Relaxed point defects in SiC (P63mc)

Each is one defect in a periodic cell, named by the atoms that it adds and removes. Nearby atoms may have rearranged, and its site needn't be the most stable one. Unless it was free, the lattice is the bulk crystal's, which may come from another functional.

Ir in place of one Si atom (C32IrSi31, charge -1, atomic moments summing to 1.3 μB), relaxed in r2SCAN:
64
Lattice="7.6885 2.6634 -5.0481 -1.5377 7.9901 -5.0481 7.6885 2.6634 5.0481" pbc="T T T"
C 4.609 9.768 -8.178
C 7.693 9.76 -8.172
Si 3.081 8.88 -7.545
Si 6.146 8.887 -7.547
C 4.61 6.215 -5.654
C 7.68 6.414 -5.702
C 3.109 8.879 -5.654
C 6.142 8.908 -5.657
C 9.242 8.896 -5.654
C 10.757 11.517 -5.655
Ir 7.698 4.434 -5.091
Si 4.586 4.436 -5.026
Si 0.014 7.083 -5.021
Si 3.076 7.101 -5.034
Si 6.138 7.127 -5.026
Si 9.229 7.114 -5.024
Si 4.62 9.775 -5.027
Si 7.692 9.759 -5.029
Si 10.764 9.765 -5.024
Si 12.292 12.42 -5.024
C 1.544 4.443 -3.139
C 4.603 4.441 -3.129
C 10.77 4.437 -3.125
C 3.075 7.102 -3.138
C 6.144 7.11 -3.128
C 9.221 7.103 -3.13
C 12.282 7.111 -3.143
C 4.612 9.758 -3.14
C 7.689 9.75 -3.14
C 10.76 9.766 -3.127
C 13.821 9.777 -3.142
C 7.688 4.439 -3.044
Si 3.072 3.549 -2.5
Si 9.229 3.55 -2.495
Si -0.006 3.593 -2.502
Si 6.146 3.553 -2.499
Si 1.543 6.214 -2.499
Si 4.611 6.215 -2.506
Si 7.683 6.217 -2.498
Si 10.752 6.213 -2.499
Si 3.078 8.872 -2.5
Si 6.149 8.881 -2.5
Si 9.226 8.87 -2.496
Si 12.297 8.879 -2.499
C 1.719 0.782 -0.651
C 13.662 6.121 -0.656
C 3.077 3.55 -0.606
C 6.148 3.564 -0.585
C 9.223 3.553 -0.583
C 4.609 6.216 -0.611
C 7.676 6.21 -0.584
C 10.733 6.205 -0.609
C 9.241 8.847 -0.605
C 6.152 8.876 -0.606
Si 3.099 1.772 0.026
Si 4.602 4.446 0.018
Si 7.685 4.44 0.044
Si 10.772 4.437 0.019
Si 6.138 7.107 0.018
Si 9.222 7.091 0.022
C 10.777 4.445 1.908
C 7.686 4.44 1.975
Si 6.112 3.535 2.545
Si 9.262 3.53 2.545

Ir in place of one Si atom (C32IrSi31, charge -3, atomic moments summing to 1.2 μB), loosely relaxed in r2SCAN:
64
Lattice="7.6885 2.6634 -5.0481 -1.5377 7.9901 -5.0481 7.6885 2.6634 5.0481" pbc="T T T"
C 4.605 9.769 -8.186
C 7.7 9.761 -8.182
Si 3.075 8.883 -7.55
Si 6.148 8.891 -7.554
C 7.676 6.344 -5.761
C 4.606 6.219 -5.664
C 3.09 8.875 -5.658
C 6.143 8.899 -5.661
C 9.247 8.873 -5.657
C 10.776 11.525 -5.658
Si 4.637 4.428 -5.046
Si -0.006 7.14 -5.039
Si 3.073 7.103 -5.04
Si 6.173 7.084 -5.046
Si 9.192 7.064 -5.039
Si 7.702 9.747 -5.028
Si 4.609 9.763 -5.028
Si 10.766 9.764 -5.034
Si 12.317 12.476 -5.041
Ir 7.675 4.444 -4.744
C 12.278 7.116 -3.151
C 1.548 4.441 -3.149
C 4.606 4.435 -3.14
C 10.773 4.432 -3.133
C 3.077 7.101 -3.139
C 6.151 7.11 -3.14
C 9.219 7.107 -3.136
C 7.687 9.75 -3.146
C 4.615 9.756 -3.15
C 10.757 9.77 -3.137
C 13.815 9.779 -3.15
C 7.7 4.431 -2.704
Si 9.236 3.545 -2.47
Si -0.008 3.557 -2.523
Si 3.073 3.55 -2.51
Si 6.153 3.552 -2.483
Si 1.539 6.205 -2.503
Si 4.623 6.208 -2.52
Si 7.688 6.21 -2.483
Si 10.751 6.21 -2.505
Si 3.085 8.88 -2.503
Si 6.15 8.881 -2.51
Si 9.222 8.875 -2.502
Si 12.295 8.881 -2.508
C 1.646 0.825 -0.7
C 13.719 6.159 -0.713
C 3.068 3.548 -0.615
C 6.103 3.534 -0.575
C 9.276 3.521 -0.569
C 4.616 6.212 -0.62
C 10.74 6.209 -0.612
C 7.677 6.264 -0.575
C 6.15 8.884 -0.616
C 9.235 8.865 -0.609
Si 3.039 1.762 0.01
Si 4.592 4.435 0.018
Si 7.687 4.439 -0.038
Si 10.785 4.435 0.02
Si 6.142 7.122 0.019
Si 9.224 7.106 0.021
C 7.684 4.441 1.875
C 10.776 4.448 1.902
Si 6.141 3.554 2.524
Si 9.226 3.55 2.53

Ir in place of one Si atom (C32IrSi31, charge -2, atomic moments summing to 1.9 μB), loosely relaxed in r2SCAN:
64
Lattice="7.6885 2.6634 -5.0481 -1.5377 7.9901 -5.0481 7.6885 2.6634 5.0481" pbc="T T T"
C 4.609 9.774 -8.182
C 7.695 9.766 -8.179
Si 6.148 8.892 -7.551
Si 3.079 8.884 -7.548
C 4.609 6.216 -5.659
C 7.679 6.39 -5.732
C 3.104 8.876 -5.656
C 6.143 8.907 -5.659
C 9.245 8.887 -5.656
C 10.765 11.519 -5.656
Si 4.607 4.431 -5.036
Ir 7.697 4.433 -4.951
Si 0.007 7.106 -5.034
Si 3.076 7.101 -5.036
Si 6.154 7.11 -5.036
Si 9.213 7.094 -5.033
Si 4.615 9.77 -5.025
Si 7.697 9.755 -5.029
Si 10.765 9.764 -5.028
Si 12.301 12.444 -5.033
C 1.545 4.443 -3.143
C 4.608 4.437 -3.134
C 10.766 4.433 -3.131
C 3.076 7.101 -3.138
C 6.149 7.107 -3.134
C 9.216 7.101 -3.133
C 12.279 7.113 -3.144
C 7.687 9.75 -3.145
C 4.613 9.756 -3.143
C 10.758 9.768 -3.13
C 13.818 9.779 -3.144
C 7.688 4.438 -2.882
Si -0.007 3.571 -2.511
Si 3.073 3.551 -2.506
Si 6.152 3.557 -2.475
Si 9.224 3.552 -2.474
Si 1.54 6.212 -2.501
Si 4.619 6.21 -2.513
Si 7.683 6.21 -2.475
Si 10.75 6.209 -2.503
Si 3.078 8.876 -2.502
Si 6.15 8.879 -2.506
Si 9.222 8.87 -2.5
Si 12.297 8.88 -2.503
C 1.7 0.793 -0.685
C 13.682 6.134 -0.685
C 3.074 3.55 -0.612
C 6.124 3.549 -0.575
C 9.246 3.539 -0.574
C 4.612 6.214 -0.615
C 7.676 6.237 -0.575
C 10.734 6.206 -0.611
C 6.15 8.878 -0.612
C 9.241 8.852 -0.607
Si 3.075 1.766 0.015
Si 4.597 4.441 0.021
Si 7.685 4.44 0.012
Si 10.777 4.436 0.019
Si 6.14 7.114 0.021
Si 9.223 7.097 0.023
C 7.684 4.441 1.917
C 10.776 4.448 1.904
Si 6.129 3.546 2.537
Si 9.242 3.541 2.536

Ir in place of one Si atom (C32IrSi31, atomic moments summing to 0.6 μB), relaxed in r2SCAN:
64
Lattice="7.6885 2.6634 -5.0481 -1.5377 7.9901 -5.0481 7.6885 2.6634 5.0481" pbc="T T T"
C 4.61 9.771 -8.176
C 7.693 9.76 -8.173
Si 3.079 8.88 -7.548
Si 6.147 8.886 -7.546
C 4.608 6.217 -5.655
C 7.657 6.353 -5.69
C 3.11 8.878 -5.656
C 6.146 8.902 -5.655
C 9.231 8.889 -5.659
C 10.756 11.531 -5.659
Ir 7.722 4.418 -5.107
Si 4.574 4.451 -5.015
Si 0.027 7.065 -5.016
Si 3.075 7.102 -5.031
Si 6.12 7.128 -5.015
Si 9.24 7.117 -5.015
Si 4.622 9.774 -5.026
Si 7.687 9.762 -5.028
Si 10.765 9.764 -5.021
Si 12.295 12.409 -5.015
C 1.539 4.443 -3.135
C 4.599 4.443 -3.124
C 7.689 4.438 -3.061
C 10.77 4.437 -3.124
C 3.072 7.103 -3.136
C 6.139 7.111 -3.124
C 9.219 7.101 -3.128
C 12.281 7.112 -3.141
C 4.61 9.762 -3.135
C 7.688 9.751 -3.14
C 10.758 9.768 -3.128
C 13.819 9.778 -3.14
Si 3.068 3.548 -2.498
Si 9.235 3.545 -2.494
Si -0.013 3.585 -2.521
Si 6.137 3.555 -2.497
Si 1.541 6.215 -2.504
Si 4.606 6.218 -2.501
Si 7.678 6.223 -2.497
Si 10.754 6.213 -2.498
Si 3.077 8.873 -2.504
Si 6.149 8.885 -2.498
Si 9.226 8.872 -2.5
Si 12.294 8.881 -2.501
C 1.718 0.784 -0.649
C 3.074 3.545 -0.603
C 6.15 3.562 -0.587
C 9.222 3.553 -0.587
C 4.606 6.218 -0.609
C 7.677 6.209 -0.587
C 10.739 6.206 -0.607
C 13.702 6.171 -0.642
C 9.243 8.847 -0.607
C 6.155 8.881 -0.603
Si 3.121 1.769 0.032
Si 4.602 4.448 0.019
Si 7.685 4.44 0.036
Si 10.765 4.441 0.02
Si 6.136 7.106 0.02
Si 9.223 7.089 0.022
C 10.776 4.446 1.908
C 7.688 4.438 1.967
Si 6.115 3.544 2.527
Si 9.263 3.529 2.532

Ir in place of one Si atom (C78IrSi77, charge +1), relaxed in r2SCAN:
156
Lattice="10.7639 2.6634 5.0481 6.1508 5.3267 -10.0961 -1.5377 7.9901 10.0961" pbc="T T T"
Si 7.714 6.201 -7.532
C 4.609 6.214 -5.643
C 7.69 6.214 -5.643
C 10.763 6.213 -5.647
Si 4.612 4.436 -5.021
Si 7.688 4.437 -5.02
Si 6.15 7.103 -5.023
Si 9.228 7.102 -5.02
Si 12.296 7.098 -5.02
C 4.614 4.439 -3.126
C 7.687 4.44 -3.126
C 6.15 7.103 -3.13
C 9.225 7.102 -3.125
C 12.301 7.102 -3.125
C 15.375 7.096 -3.122
C 7.689 9.763 -3.126
C 10.76 9.766 -3.126
C 13.83 9.766 -3.122
Si 3.08 3.553 -2.504
Si 6.152 3.551 -2.501
Si 4.615 6.216 -2.5
Si 7.686 6.216 -2.503
Si 10.762 6.214 -2.501
Si 13.834 6.209 -2.498
Si 6.151 8.876 -2.5
Si 9.225 8.877 -2.5
Si 12.292 8.876 -2.495
Si 15.353 8.865 -2.484
C 1.639 0.836 -0.64
C 3.08 3.555 -0.602
C 6.153 3.552 -0.604
C 4.616 6.217 -0.604
C 7.687 6.215 -0.608
C 10.764 6.213 -0.6
C 13.839 6.215 -0.605
C 6.152 8.877 -0.604
C 9.227 8.874 -0.604
C 12.3 8.878 -0.601
C 4.615 11.541 -0.602
C 7.7 11.531 -0.605
C 10.765 11.538 -0.601
C 13.838 11.542 -0.6
Si 3.124 1.79 0.042
Si 4.622 4.445 0.025
Si 7.687 4.443 0.015
Si 10.765 4.438 0.018
Si 1.572 4.471 0.042
Si 3.085 7.109 0.027
Si 6.153 7.103 0.023
Si 9.222 7.102 0.016
Si 12.305 7.103 0.017
Si 4.616 9.759 0.026
Si 7.692 9.756 0.025
Si 10.762 9.763 0.024
Si 13.835 9.768 0.028
Si 6.164 12.386 0.042
Si 9.233 12.425 0.027
Si 12.3 12.427 0.025
C 3.085 1.776 1.927
C 1.542 4.444 1.927
C 4.613 4.44 1.922
C 7.679 4.442 1.912
C 10.766 4.437 1.944
C 3.078 7.104 1.922
C 6.152 7.102 1.92
C 9.219 7.107 1.913
C 12.311 7.109 1.914
C 4.615 9.765 1.922
C 7.689 9.764 1.921
C 10.765 9.764 1.922
C 13.842 9.768 1.922
C 6.156 12.422 1.927
C 9.229 12.428 1.923
C 12.302 12.425 1.921
C 15.377 12.429 1.922
C 0 1.775 1.996
Si 6.146 3.55 2.546
Si 9.201 3.536 2.505
Si 4.614 6.217 2.549
Si 7.685 6.216 2.544
Si 10.765 6.243 2.506
Si 3.077 8.878 2.549
Si 6.152 8.877 2.549
Si 9.226 8.882 2.545
Si 12.305 8.885 2.545
Si 13.84 11.542 2.549
Si 12.3 14.197 2.546
Si 3.08 3.554 2.556
Si 1.541 6.223 2.553
Si 4.614 11.536 2.556
Si 7.696 11.536 2.553
Si 10.766 11.538 2.55
Si 9.236 14.201 2.555
C 6.134 3.547 4.444
C 9.129 3.497 4.408
C 3.071 3.551 4.448
C 1.537 6.216 4.446
C 4.608 6.217 4.446
C 7.681 6.216 4.446
C 10.763 6.319 4.41
C 3.076 8.879 4.444
C 6.148 8.88 4.446
C 9.219 8.888 4.444
C 12.308 8.892 4.444
C 4.612 11.543 4.448
C 7.687 11.543 4.448
C 10.759 11.537 4.447
C 13.843 11.544 4.446
C 12.29 14.191 4.444
C -0.002 3.555 4.452
Ir 10.765 4.433 5.026
Si 1.538 4.441 5.076
Si 4.601 4.444 5.076
Si 7.641 4.453 5.09
Si 3.073 7.105 5.073
Si 6.14 7.108 5.074
Si 9.189 7.132 5.089
Si 1.542 9.768 5.065
Si 4.612 9.766 5.073
Si 7.68 9.772 5.075
Si 10.762 9.768 5.075
Si 9.226 12.427 5.075
Si 12.298 12.416 5.074
Si 13.828 15.045 5.089
C 0.004 7.091 6.961
C 3.076 7.103 6.97
C 6.149 7.102 6.97
C 9.22 7.107 6.973
C 1.551 9.77 6.96
C 4.616 9.767 6.968
C 7.687 9.768 6.97
C 10.764 9.764 6.97
C 9.226 12.429 6.972
C 12.302 12.426 6.97
Si 1.544 6.208 7.593
Si 4.612 6.214 7.598
Si 7.682 6.218 7.604
Si 10.762 6.242 7.611
Si 0.029 8.863 7.554
Si 3.085 8.877 7.593
Si 6.151 8.879 7.596
Si 9.223 8.885 7.598
Si 7.687 11.544 7.595
Si 10.762 11.541 7.595
C 3.093 8.875 9.492
C 6.155 8.876 9.492
C 9.226 8.878 9.491
C 7.689 11.542 9.496
C 10.764 11.541 9.496
Si 9.222 7.104 10.123
Si 4.626 9.768 10.121
Si 7.69 9.762 10.113
Si 10.763 9.761 10.113
C 4.617 9.765 12.018
C 7.688 9.754 12.009
Si 9.228 8.875 12.641

Ir in place of one Si atom (C78IrSi77, charge +2, atomic moments summing to 0.7 μB), relaxed in r2SCAN:
156
Lattice="10.7639 2.6634 5.0481 6.1508 5.3267 -10.0961 -1.5377 7.9901 10.0961" pbc="T T T"
Si 7.718 6.194 -7.533
C 10.762 6.214 -5.65
C 4.608 6.215 -5.648
C 7.689 6.213 -5.648
Si 4.611 4.438 -5.022
Si 7.685 4.437 -5.021
Si 6.148 7.105 -5.025
Si 9.226 7.106 -5.023
Si 12.294 7.1 -5.023
C 4.614 4.439 -3.129
C 7.687 4.44 -3.13
C 6.149 7.103 -3.134
C 9.224 7.102 -3.13
C 12.301 7.102 -3.128
C 15.377 7.096 -3.125
C 7.688 9.763 -3.13
C 10.761 9.767 -3.13
C 13.831 9.767 -3.126
Si 6.152 3.548 -2.502
Si 3.079 3.55 -2.506
Si 4.614 6.213 -2.501
Si 7.687 6.213 -2.505
Si 10.761 6.212 -2.503
Si 13.833 6.206 -2.499
Si 6.153 8.875 -2.502
Si 9.226 8.876 -2.503
Si 12.29 8.874 -2.497
Si 15.345 8.86 -2.484
C 1.629 0.847 -0.643
C 3.08 3.555 -0.606
C 6.15 3.552 -0.606
C 4.614 6.216 -0.607
C 7.685 6.215 -0.612
C 10.762 6.214 -0.605
C 13.838 6.215 -0.608
C 6.151 8.878 -0.607
C 9.226 8.877 -0.608
C 12.299 8.879 -0.605
C 4.616 11.54 -0.604
C 7.698 11.537 -0.61
C 10.763 11.541 -0.604
C 13.836 11.544 -0.604
Si 3.125 1.793 0.042
Si 4.62 4.448 0.026
Si 7.683 4.444 0.014
Si 10.762 4.439 0.015
Si 1.575 4.474 0.043
Si 3.082 7.111 0.028
Si 6.149 7.106 0.022
Si 9.217 7.106 0.013
Si 12.301 7.107 0.015
Si 4.614 9.76 0.026
Si 7.687 9.761 0.024
Si 10.76 9.769 0.022
Si 13.831 9.773 0.025
Si 6.161 12.387 0.04
Si 9.232 12.429 0.025
Si 12.297 12.43 0.023
C 3.084 1.775 1.925
C 1.54 4.442 1.926
C 4.613 4.44 1.92
C 7.679 4.441 1.911
C 10.765 4.436 1.937
C 3.077 7.103 1.92
C 6.152 7.101 1.917
C 9.219 7.107 1.909
C 12.31 7.108 1.912
C 4.615 9.763 1.919
C 7.69 9.764 1.918
C 10.765 9.764 1.918
C 13.841 9.767 1.918
C 6.156 12.42 1.923
C 9.229 12.428 1.92
C 12.302 12.425 1.918
C 15.377 12.429 1.918
C 0 1.774 1.986
Si 6.145 3.548 2.544
Si 9.202 3.538 2.498
Si 4.615 6.216 2.549
Si 7.686 6.214 2.54
Si 10.763 6.239 2.497
Si 3.079 8.875 2.549
Si 6.153 8.874 2.549
Si 9.227 8.879 2.542
Si 12.306 8.883 2.543
Si 10.767 11.538 2.549
Si 13.842 11.541 2.548
Si 12.3 14.196 2.544
Si 3.082 3.554 2.556
Si 1.542 6.222 2.552
Si 4.616 11.531 2.556
Si 7.699 11.533 2.551
Si 9.237 14.2 2.553
C 6.134 3.548 4.441
C 9.131 3.497 4.412
C -0.003 3.556 4.448
C 3.071 3.553 4.445
C 1.536 6.217 4.443
C 4.608 6.218 4.444
C 7.681 6.217 4.441
C 10.77 6.312 4.405
C 3.074 8.879 4.443
C 6.147 8.879 4.443
C 9.221 8.885 4.44
C 12.306 8.892 4.44
C 4.61 11.542 4.446
C 7.688 11.541 4.444
C 10.759 11.54 4.444
C 13.843 11.543 4.444
C 12.288 14.193 4.441
Ir 10.758 4.436 5.029
Si 1.537 4.444 5.073
Si 4.6 4.447 5.073
Si 7.635 4.456 5.086
Si 3.071 7.105 5.072
Si 6.137 7.108 5.073
Si 9.184 7.133 5.087
Si 1.54 9.768 5.064
Si 4.609 9.767 5.073
Si 7.676 9.772 5.075
Si 10.76 9.773 5.074
Si 9.223 12.431 5.073
Si 12.297 12.419 5.074
Si 13.828 15.042 5.087
C 0.004 7.091 6.959
C 3.077 7.103 6.967
C 6.149 7.102 6.968
C 9.22 7.106 6.969
C 1.55 9.768 6.96
C 4.616 9.765 6.966
C 7.687 9.766 6.968
C 10.764 9.763 6.968
C 9.225 12.428 6.969
C 12.302 12.427 6.968
Si 0.026 8.863 7.547
Si 1.546 6.21 7.589
Si 4.612 6.215 7.597
Si 7.681 6.219 7.603
Si 10.759 6.247 7.611
Si 3.085 8.875 7.591
Si 6.15 8.877 7.596
Si 9.224 8.885 7.597
Si 7.687 11.54 7.594
Si 10.764 11.538 7.594
C 3.089 8.877 9.488
C 6.153 8.878 9.49
C 9.224 8.878 9.488
C 7.688 11.542 9.492
C 10.763 11.542 9.492
Si 9.218 7.106 10.121
Si 4.623 9.769 10.12
Si 7.686 9.763 10.112
Si 10.761 9.762 10.112
C 4.617 9.764 12.015
C 7.689 9.754 12.01
Si 9.231 8.875 12.638
